Relaxed structures from a DFT study of OH adsorbed on Mo(110) precovered with 5.3 Br per nm²

They can include metastable forms and reference structures, such as a clean host or a free molecule. Learned potentials proposed many of the starting structures, and made any amorphous part.

A slab (Br6HMo64O), relaxed in rev-vdW-DF2 with the first 32 atoms held:
72
Lattice="10.9074 0 0 -3.6358 10.2836 0 0 0 22.5" pbc="T T F"
Mo 0 0 6
Mo 2.727 0 6
Mo 5.454 0 6
Mo 8.181 0 6
Mo -0.909 2.571 6
Mo 1.818 2.571 6
Mo 4.545 2.571 6
Mo 7.272 2.571 6
Mo -1.818 5.142 6
Mo 0.909 5.142 6
Mo 3.636 5.142 6
Mo 6.363 5.142 6
Mo -2.727 7.713 6
Mo 0 7.713 6
Mo 2.727 7.713 6
Mo 5.454 7.713 6
Mo 0.909 1.285 8.226
Mo 3.636 1.285 8.226
Mo 6.363 1.285 8.226
Mo 9.089 1.285 8.226
Mo 0 3.856 8.226
Mo 2.727 3.856 8.226
Mo 5.454 3.856 8.226
Mo 8.181 3.856 8.226
Mo -0.909 6.427 8.226
Mo 1.818 6.427 8.226
Mo 4.545 6.427 8.226
Mo 7.272 6.427 8.226
Mo -1.818 8.998 8.226
Mo 0.909 8.998 8.226
Mo 3.636 8.998 8.226
Mo 6.363 8.998 8.226
Mo -0.886 2.566 10.436
Mo 4.519 2.584 10.44
Mo 3.639 5.127 10.444
Mo 2.749 7.701 10.422
Mo 8.168 7.727 10.41
Mo 5.457 0.003 10.496
Mo 10.902 0.003 10.463
Mo 1.817 2.566 10.472
Mo 7.269 2.567 10.481
Mo -1.81 5.139 10.483
Mo 0.916 5.148 10.459
Mo 6.364 5.143 10.468
Mo 0.003 7.716 10.485
Mo 5.452 7.713 10.466
Mo -0.912 10.277 10.465
Mo 4.543 10.272 10.499
Mo 0.905 1.273 12.575
Mo 6.293 1.369 12.58
Mo 8.247 3.792 12.59
Mo 2.727 3.866 12.559
Mo -1 6.481 12.566
Mo 4.481 6.487 12.564
Mo 1.038 8.938 12.591
Mo 6.488 8.874 12.599
Mo 3.649 1.28 12.735
Mo 9.09 1.325 12.719
Mo 0.002 3.846 12.718
Mo 5.471 3.859 12.726
Mo 1.843 6.403 12.651
Mo 7.299 6.372 12.66
Mo -1.847 9.033 12.666
Mo 3.607 9.029 12.769
O 7.544 0.515 14.06
Br 0.299 5.72 14.734
Br -0.23 1.998 14.826
Br 3.785 3.096 14.803
Br 7.145 4.726 14.788
Br 5.03 7.966 14.769
Br -0.295 9.668 14.751
H 7.524 0.557 15.034

A slab (Br6HMo64O), relaxed in rev-vdW-DF2 with the first 32 atoms held:
72
Lattice="10.9074 0 0 -3.6358 10.2836 0 0 0 22.5" pbc="T T F"
Mo 0 0 6
Mo 2.727 0 6
Mo 5.454 0 6
Mo 8.181 0 6
Mo -0.909 2.571 6
Mo 1.818 2.571 6
Mo 4.545 2.571 6
Mo 7.272 2.571 6
Mo -1.818 5.142 6
Mo 0.909 5.142 6
Mo 3.636 5.142 6
Mo 6.363 5.142 6
Mo -2.727 7.713 6
Mo 0 7.713 6
Mo 2.727 7.713 6
Mo 5.454 7.713 6
Mo 0.909 1.285 8.226
Mo 3.636 1.285 8.226
Mo 6.363 1.285 8.226
Mo 9.089 1.285 8.226
Mo 0 3.856 8.226
Mo 2.727 3.856 8.226
Mo 5.454 3.856 8.226
Mo 8.181 3.856 8.226
Mo -0.909 6.427 8.226
Mo 1.818 6.427 8.226
Mo 4.545 6.427 8.226
Mo 7.272 6.427 8.226
Mo -1.818 8.998 8.226
Mo 0.909 8.998 8.226
Mo 3.636 8.998 8.226
Mo 6.363 8.998 8.226
Mo -1.812 5.13 10.444
Mo -2.722 7.731 10.446
Mo 2.733 7.736 10.443
Mo -0.925 10.269 10.434
Mo 5.446 0.009 10.452
Mo 8.162 0.014 10.49
Mo 10.894 0.021 10.466
Mo -0.902 2.576 10.468
Mo 1.807 2.576 10.479
Mo 4.545 2.557 10.467
Mo 7.269 2.554 10.508
Mo 0.913 5.145 10.469
Mo 3.64 5.123 10.451
Mo 6.359 5.146 10.452
Mo 0.005 7.707 10.459
Mo 5.46 7.711 10.46
Mo 0.988 1.227 12.62
Mo 3.587 1.301 12.59
Mo 2.781 3.874 12.62
Mo 8.263 3.879 12.592
Mo 1.828 6.411 12.596
Mo 7.28 6.401 12.598
Mo -0.911 6.454 12.603
Mo 4.554 6.453 12.595
Mo 0.916 8.927 12.608
Mo 6.383 8.914 12.622
Mo -1.923 9.046 12.645
Mo 3.511 9.001 12.604
Mo 6.373 1.273 12.733
Mo 9.046 1.293 12.742
Mo -0.055 3.928 12.702
Mo 5.422 3.938 12.693
O 7.72 1.028 14.363
Br -0.613 8.143 14.734
Br 4.839 8.099 14.716
Br -0.203 2.001 14.776
Br 4.78 2.147 14.776
Br 7.142 4.838 14.777
Br 1.688 4.928 14.785
H 7.667 1.715 15.057

A slab (Br6HMo64O), relaxed in rev-vdW-DF2 with the first 32 atoms held:
72
Lattice="10.9074 0 0 -3.6358 10.2836 0 0 0 22.5" pbc="T T F"
Mo 0 0 6
Mo 2.727 0 6
Mo 5.454 0 6
Mo 8.181 0 6
Mo -0.909 2.571 6
Mo 1.818 2.571 6
Mo 4.545 2.571 6
Mo 7.272 2.571 6
Mo -1.818 5.142 6
Mo 0.909 5.142 6
Mo 3.636 5.142 6
Mo 6.363 5.142 6
Mo -2.727 7.713 6
Mo 0 7.713 6
Mo 2.727 7.713 6
Mo 5.454 7.713 6
Mo 0.909 1.285 8.226
Mo 3.636 1.285 8.226
Mo 6.363 1.285 8.226
Mo 9.089 1.285 8.226
Mo 0 3.856 8.226
Mo 2.727 3.856 8.226
Mo 5.454 3.856 8.226
Mo 8.181 3.856 8.226
Mo -0.909 6.427 8.226
Mo 1.818 6.427 8.226
Mo 4.545 6.427 8.226
Mo 7.272 6.427 8.226
Mo -1.818 8.998 8.226
Mo 0.909 8.998 8.226
Mo 3.636 8.998 8.226
Mo 6.363 8.998 8.226
Mo 9.089 5.126 10.442
Mo 6.373 5.15 10.438
Mo -2.715 7.727 10.447
Mo 2.729 7.726 10.44
Mo 4.539 10.28 10.447
Mo 0.013 0.01 10.46
Mo 5.445 0 10.481
Mo 1.822 2.569 10.513
Mo 4.531 2.564 10.508
Mo 7.27 2.579 10.457
Mo 9.996 2.57 10.475
Mo 0.899 5.146 10.453
Mo 3.639 5.119 10.467
Mo -0.001 7.7 10.45
Mo 5.462 7.718 10.457
Mo -0.902 10.267 10.464
Mo 6.498 1.214 12.611
Mo 9.037 1.327 12.627
Mo 8.196 3.846 12.629
Mo 2.72 3.907 12.645
Mo -0.906 6.42 12.592
Mo 1.827 6.426 12.594
Mo 7.275 6.379 12.578
Mo 4.558 6.463 12.579
Mo 0.948 8.949 12.642
Mo 6.392 8.934 12.609
Mo 3.613 8.991 12.636
Mo 1.034 1.191 12.664
Mo -0.064 3.916 12.684
Mo 5.475 3.931 12.691
Mo -1.91 9.031 12.657
Mo 3.579 1.308 12.762
O 4.032 3.051 14.045
Br -0.382 1.948 14.742
Br 5.13 0.339 14.766
Br 7.034 4.768 14.8
Br 1.533 4.968 14.808
Br -0.858 7.938 14.784
Br 4.909 8.12 14.755
H 3.96 3.154 15.014

A slab (Br6HMo64O), relaxed in rev-vdW-DF2 with the first 32 atoms held:
72
Lattice="10.9074 0 0 -3.6358 10.2836 0 0 0 22.5" pbc="T T F"
Mo 0 0 6
Mo 2.727 0 6
Mo 5.454 0 6
Mo 8.181 0 6
Mo -0.909 2.571 6
Mo 1.818 2.571 6
Mo 4.545 2.571 6
Mo 7.272 2.571 6
Mo -1.818 5.142 6
Mo 0.909 5.142 6
Mo 3.636 5.142 6
Mo 6.363 5.142 6
Mo -2.727 7.713 6
Mo 0 7.713 6
Mo 2.727 7.713 6
Mo 5.454 7.713 6
Mo 0.909 1.285 8.226
Mo 3.636 1.285 8.226
Mo 6.363 1.285 8.226
Mo 9.089 1.285 8.226
Mo 0 3.856 8.226
Mo 2.727 3.856 8.226
Mo 5.454 3.856 8.226
Mo 8.181 3.856 8.226
Mo -0.909 6.427 8.226
Mo 1.818 6.427 8.226
Mo 4.545 6.427 8.226
Mo 7.272 6.427 8.226
Mo -1.818 8.998 8.226
Mo 0.909 8.998 8.226
Mo 3.636 8.998 8.226
Mo 6.363 8.998 8.226
Mo 4.549 2.568 10.441
Mo 3.631 5.126 10.441
Mo 9.083 5.123 10.44
Mo -2.719 7.72 10.424
Mo 2.734 7.73 10.432
Mo 4.533 10.279 10.45
Mo 2.713 0.003 10.524
Mo 5.444 0.021 10.484
Mo 1.819 2.562 10.503
Mo 7.275 2.575 10.457
Mo 9.986 2.57 10.452
Mo 0.9 5.146 10.461
Mo 6.363 5.138 10.463
Mo -0.006 7.721 10.473
Mo 5.463 7.706 10.465
Mo -3.614 10.282 10.495
Mo 6.404 1.238 12.647
Mo 0.862 1.318 12.645
Mo 9.03 1.315 12.597
Mo 2.864 3.801 12.64
Mo 8.239 3.842 12.634
Mo 5.435 3.934 12.604
Mo 1.822 6.392 12.605
Mo 7.304 6.41 12.599
Mo -0.941 6.465 12.586
Mo 4.526 6.482 12.59
Mo 1.005 8.854 12.611
Mo 6.427 8.901 12.622
Mo 3.576 9.04 12.641
Mo -0.041 3.922 12.671
Mo 3.647 1.396 12.768
Mo -1.904 8.99 12.781
O 2.165 0.433 14.035
Br 6.959 4.761 14.74
Br 4.853 8.139 14.744
Br -0.586 2.05 14.803
Br 1.698 4.812 14.75
Br -0.518 7.914 14.794
H 2.121 0.476 15.01
Br 5.158 1.31 14.957

A slab (Br6HMo64O), relaxed in rev-vdW-DF2 with the first 32 atoms held:
72
Lattice="10.9074 0 0 -3.6358 10.2836 0 0 0 22.5" pbc="T T F"
Mo 0 0 6
Mo 2.727 0 6
Mo 5.454 0 6
Mo 8.181 0 6
Mo -0.909 2.571 6
Mo 1.818 2.571 6
Mo 4.545 2.571 6
Mo 7.272 2.571 6
Mo -1.818 5.142 6
Mo 0.909 5.142 6
Mo 3.636 5.142 6
Mo 6.363 5.142 6
Mo -2.727 7.713 6
Mo 0 7.713 6
Mo 2.727 7.713 6
Mo 5.454 7.713 6
Mo 0.909 1.285 8.226
Mo 3.636 1.285 8.226
Mo 6.363 1.285 8.226
Mo 9.089 1.285 8.226
Mo 0 3.856 8.226
Mo 2.727 3.856 8.226
Mo 5.454 3.856 8.226
Mo 8.181 3.856 8.226
Mo -0.909 6.427 8.226
Mo 1.818 6.427 8.226
Mo 4.545 6.427 8.226
Mo 7.272 6.427 8.226
Mo -1.818 8.998 8.226
Mo 0.909 8.998 8.226
Mo 3.636 8.998 8.226
Mo 6.363 8.998 8.226
Mo 0.004 0.028 10.445
Mo 2.731 0.001 10.447
Mo 1.813 2.568 10.447
Mo 5.462 7.712 10.45
Mo 8.166 0.011 10.472
Mo 4.547 2.545 10.457
Mo -0.911 2.582 10.471
Mo 7.282 2.564 10.488
Mo 0.917 5.15 10.465
Mo 3.646 5.122 10.47
Mo 6.347 5.133 10.458
Mo -1.807 5.159 10.453
Mo -0.005 7.705 10.458
Mo 2.735 7.693 10.481
Mo 8.173 7.719 10.469
Mo 1.812 10.275 10.466
Mo 0.987 1.222 12.621
Mo 3.55 1.353 12.629
Mo 2.822 3.822 12.604
Mo -0.086 3.881 12.622
Mo 5.5 3.875 12.648
Mo 8.189 3.897 12.61
Mo 7.291 6.44 12.59
Mo 1.723 6.484 12.65
Mo -1.902 9.02 12.613
Mo 0.97 8.97 12.628
Mo 3.596 8.972 12.589
Mo 6.325 9.018 12.595
Mo 6.36 1.247 12.712
Mo 9.076 1.272 12.731
Mo -0.815 6.371 12.662
Mo 4.609 6.426 12.695
O 7.736 1.14 14.324
Br 2.912 5.403 14.728
Br -2.073 7.364 14.733
Br 4.974 8.26 14.748
Br 4.645 0.351 14.758
Br -0.128 2.218 14.753
Br 6.859 4.159 14.936
H 7.653 1.887 14.957
